Relaxed structures from a DFT study of the reaction GaCl(g) → GaCl* (adsorption of a growth species) on clean AlN(11-20)

They can include metastable forms, forms that only their symmetry keeps from distorting, and reference structures, such as a clean host or a free molecule. Many lattices were held, and may come from another functional. Learned potentials proposed many of the starting structures, and made any amorphous part.

A slab (40 Al, 1 Cl, 1 Ga, 16 H and 40 N atoms), relaxed in r2SCAN+rVV10 with the first 32 atoms held:
98
Lattice="10.7519 0 0 0 9.9456 0 0 0 22.5" pbc="T T F"
H 3.729 1.994 6
H 9.105 1.994 6
H 1.647 4.48 6
H 7.022 4.48 6
H 3.729 6.966 6
H 9.105 6.966 6
H 1.647 9.453 6
H 7.022 9.453 6
H 1.376 2.213 6.469
H 6.752 2.213 6.469
H 4 4.699 6.469
H 9.376 4.699 6.469
H 1.376 7.186 6.469
H 6.752 7.186 6.469
H 4 9.672 6.469
H 9.376 9.672 6.469
Al 0.896 0 7.3
Al 6.272 0 7.3
N 0.896 1.898 7.3
N 6.272 1.898 7.3
Al 4.48 2.486 7.3
Al 9.856 2.486 7.3
N 4.48 4.385 7.3
N 9.856 4.385 7.3
Al 0.896 4.973 7.3
Al 6.272 4.973 7.3
N 0.896 6.871 7.3
N 6.272 6.871 7.3
Al 4.48 7.459 7.3
Al 9.856 7.459 7.3
N 4.48 9.357 7.3
N 9.856 9.357 7.3
Al 3.561 0.021 8.844
Al 8.934 0.025 8.843
Al 1.816 2.504 8.843
Al 7.193 2.509 8.845
Al 3.561 4.993 8.846
Al 8.932 4.989 8.843
Al 1.817 7.48 8.844
Al 7.19 7.478 8.845
N 3.598 1.909 8.859
N 8.977 1.914 8.869
N 1.778 4.394 8.861
N 7.149 4.399 8.872
N 3.597 6.881 8.861
N 8.973 6.877 8.862
N 1.779 9.367 8.86
N 7.155 9.368 8.86
Al 0.885 0.011 10.39
Al 6.262 0.015 10.392
N 0.912 1.908 10.385
N 6.288 1.915 10.386
Al 4.492 2.503 10.39
Al 9.87 2.488 10.417
N 4.458 4.401 10.397
N 9.849 4.395 10.398
Al 0.89 4.989 10.387
Al 6.25 4.99 10.414
N 0.905 6.886 10.39
N 6.284 6.888 10.389
Al 4.488 7.472 10.394
Al 9.864 7.477 10.387
N 4.467 9.373 10.389
N 9.84 9.374 10.388
N 3.585 1.908 11.947
Al 8.93 4.975 11.937
N 1.796 9.347 11.949
Al 3.572 0.012 11.986
Al 8.946 0.016 11.986
N 8.97 1.909 11.982
Al 1.803 2.488 11.981
Al 7.18 2.487 11.985
N 1.773 4.384 11.96
N 7.161 4.392 11.978
Al 3.576 4.978 12.008
N 3.574 6.872 11.956
N 8.959 6.865 11.96
Al 1.801 7.453 11.992
Al 7.168 7.465 11.993
N 7.169 9.364 11.957
Al 0.772 0.116 13.308
Al 6.108 0.11 13.317
Al 4.631 2.609 13.312
Al 0.728 5.053 13.313
Al 4.629 7.579 13.307
Al 10.018 7.592 13.292
N 0.929 1.883 13.468
N 6.261 1.88 13.466
Al 9.971 2.442 13.486
N 9.806 4.327 13.519
N 4.478 4.375 13.494
Al 6.149 5.08 13.451
N 0.871 6.817 13.48
N 6.256 6.876 13.468
N 4.466 9.347 13.48
N 9.882 9.352 13.46
Ga 8.288 4.336 14.833
Cl 9.032 2.135 15.523

A slab (40 Al, 1 Cl, 1 Ga, 16 H and 40 N atoms), relaxed in r2SCAN+rVV10 with the first 32 atoms held:
98
Lattice="10.7519 0 0 0 9.9456 0 0 0 22.5" pbc="T T F"
H 3.729 1.994 6
H 9.105 1.994 6
H 1.647 4.48 6
H 7.022 4.48 6
H 3.729 6.966 6
H 9.105 6.966 6
H 1.647 9.453 6
H 7.022 9.453 6
H 1.376 2.213 6.469
H 6.752 2.213 6.469
H 4 4.699 6.469
H 9.376 4.699 6.469
H 1.376 7.186 6.469
H 6.752 7.186 6.469
H 4 9.672 6.469
H 9.376 9.672 6.469
Al 0.896 0 7.3
Al 6.272 0 7.3
N 0.896 1.898 7.3
N 6.272 1.898 7.3
Al 4.48 2.486 7.3
Al 9.856 2.486 7.3
N 4.48 4.385 7.3
N 9.856 4.385 7.3
Al 0.896 4.973 7.3
Al 6.272 4.973 7.3
N 0.896 6.871 7.3
N 6.272 6.871 7.3
Al 4.48 7.459 7.3
Al 9.856 7.459 7.3
N 4.48 9.357 7.3
N 9.856 9.357 7.3
Al 3.561 0.023 8.844
Al 8.934 0.019 8.848
Al 1.815 2.507 8.844
Al 7.194 2.503 8.843
Al 3.557 4.993 8.842
Al 8.938 4.996 8.843
Al 1.815 7.481 8.846
Al 7.195 7.486 8.843
N 3.597 1.911 8.859
N 8.973 1.908 8.859
N 1.778 4.396 8.859
N 7.156 4.396 8.857
N 3.599 6.881 8.862
N 8.976 6.885 8.87
N 1.78 9.368 8.86
N 7.148 9.371 8.878
Al 0.887 0.013 10.394
Al 6.263 0.02 10.431
N 0.907 1.913 10.386
N 6.287 1.918 10.388
Al 4.492 2.499 10.388
Al 9.864 2.497 10.391
N 4.466 4.401 10.388
N 9.843 4.4 10.386
Al 0.883 4.988 10.389
Al 6.259 4.981 10.378
N 0.919 6.886 10.396
N 6.278 6.885 10.401
Al 4.484 7.486 10.389
Al 9.878 7.48 10.409
N 4.469 9.377 10.386
N 9.841 9.375 10.391
N 3.579 1.909 11.946
N 1.787 4.386 11.949
N 7.171 4.396 11.94
Al 7.204 7.488 11.931
N 1.808 9.361 11.95
Al 3.589 0.012 11.989
N 8.957 1.898 11.954
Al 1.801 2.491 11.982
Al 7.175 2.484 11.988
Al 3.558 4.979 11.98
Al 8.958 4.978 11.982
N 3.609 6.872 11.965
N 8.965 6.875 11.967
Al 1.805 7.467 12.004
N 7.154 9.366 12.013
Al 8.949 9.943 12.001
Al 0.755 0.107 13.305
Al 4.623 2.603 13.301
Al 10.013 2.585 13.313
Al 6.109 5.015 13.29
Al 0.74 5.076 13.315
Al 4.621 7.595 13.322
Al 9.997 7.534 13.432
Al 6.173 0.122 13.517
N 0.902 1.878 13.474
N 6.257 1.927 13.469
N 4.458 4.382 13.48
N 9.855 4.354 13.47
N 0.913 6.84 13.489
N 6.306 6.83 13.547
N 4.496 9.349 13.463
N 9.885 9.331 13.458
Ga 7.79 7.286 14.847
Cl 6.966 9.415 15.562

A slab (40 Al, 1 Cl, 1 Ga, 16 H and 40 N atoms), relaxed in r2SCAN+rVV10 with the first 32 atoms held:
98
Lattice="10.7519 0 0 0 9.9456 0 0 0 22.5" pbc="T T F"
H 3.729 1.994 6
H 9.105 1.994 6
H 1.647 4.48 6
H 7.022 4.48 6
H 3.729 6.966 6
H 9.105 6.966 6
H 1.647 9.453 6
H 7.022 9.453 6
H 1.376 2.213 6.469
H 6.752 2.213 6.469
H 4 4.699 6.469
H 9.376 4.699 6.469
H 1.376 7.186 6.469
H 6.752 7.186 6.469
H 4 9.672 6.469
H 9.376 9.672 6.469
Al 0.896 0 7.3
Al 6.272 0 7.3
N 0.896 1.898 7.3
N 6.272 1.898 7.3
Al 4.48 2.486 7.3
Al 9.856 2.486 7.3
N 4.48 4.385 7.3
N 9.856 4.385 7.3
Al 0.896 4.973 7.3
Al 6.272 4.973 7.3
N 0.896 6.871 7.3
N 6.272 6.871 7.3
Al 4.48 7.459 7.3
Al 9.856 7.459 7.3
N 4.48 9.357 7.3
N 9.856 9.357 7.3
Al 3.558 0.019 8.842
Al 8.939 0.024 8.846
Al 1.813 2.507 8.844
Al 7.197 2.51 8.843
Al 3.559 4.995 8.842
Al 8.936 4.989 8.849
Al 1.815 7.479 8.845
Al 7.195 7.478 8.845
N 3.597 1.908 8.858
N 8.977 1.913 8.874
N 1.778 4.395 8.859
N 7.148 4.397 8.872
N 3.598 6.883 8.861
N 8.974 6.879 8.861
N 1.779 9.367 8.859
N 7.156 9.369 8.861
Al 0.886 0.011 10.391
Al 6.262 0.006 10.389
N 0.913 1.909 10.389
N 6.28 1.91 10.401
Al 4.487 2.512 10.378
Al 9.872 2.499 10.425
N 4.467 4.406 10.387
N 9.84 4.397 10.392
Al 0.883 4.984 10.392
Al 6.26 4.996 10.414
N 0.909 6.884 10.389
N 6.29 6.895 10.396
Al 4.494 7.474 10.389
Al 9.865 7.469 10.395
N 4.471 9.373 10.387
N 9.842 9.371 10.387
N 3.595 1.896 11.937
Al 7.208 2.503 11.937
N 1.799 4.386 11.946
N 1.801 9.352 11.947
Al 3.569 0.004 11.978
Al 8.965 0.007 11.993
N 8.968 1.902 11.992
Al 1.795 2.491 11.989
N 7.154 4.39 11.982
Al 3.574 4.992 11.986
Al 8.952 4.962 12
N 3.589 6.887 11.955
N 8.959 6.864 11.958
Al 1.804 7.458 11.989
Al 7.184 7.463 12
N 7.173 9.377 11.963
Al 0.757 0.105 13.31
Al 6.133 0.087 13.325
Al 4.592 2.62 13.282
Al 0.735 5.058 13.308
Al 10.028 7.547 13.311
Al 4.635 7.59 13.308
Al 6.151 5.1 13.45
N 0.924 1.868 13.475
N 6.285 1.903 13.544
Al 9.988 2.533 13.485
N 9.858 4.34 13.474
N 4.478 4.376 13.469
N 0.909 6.827 13.478
N 6.266 6.89 13.491
N 9.883 9.31 13.455
N 4.484 9.369 13.482
Ga 7.164 3.218 14.879
Cl 8.955 1.836 15.466
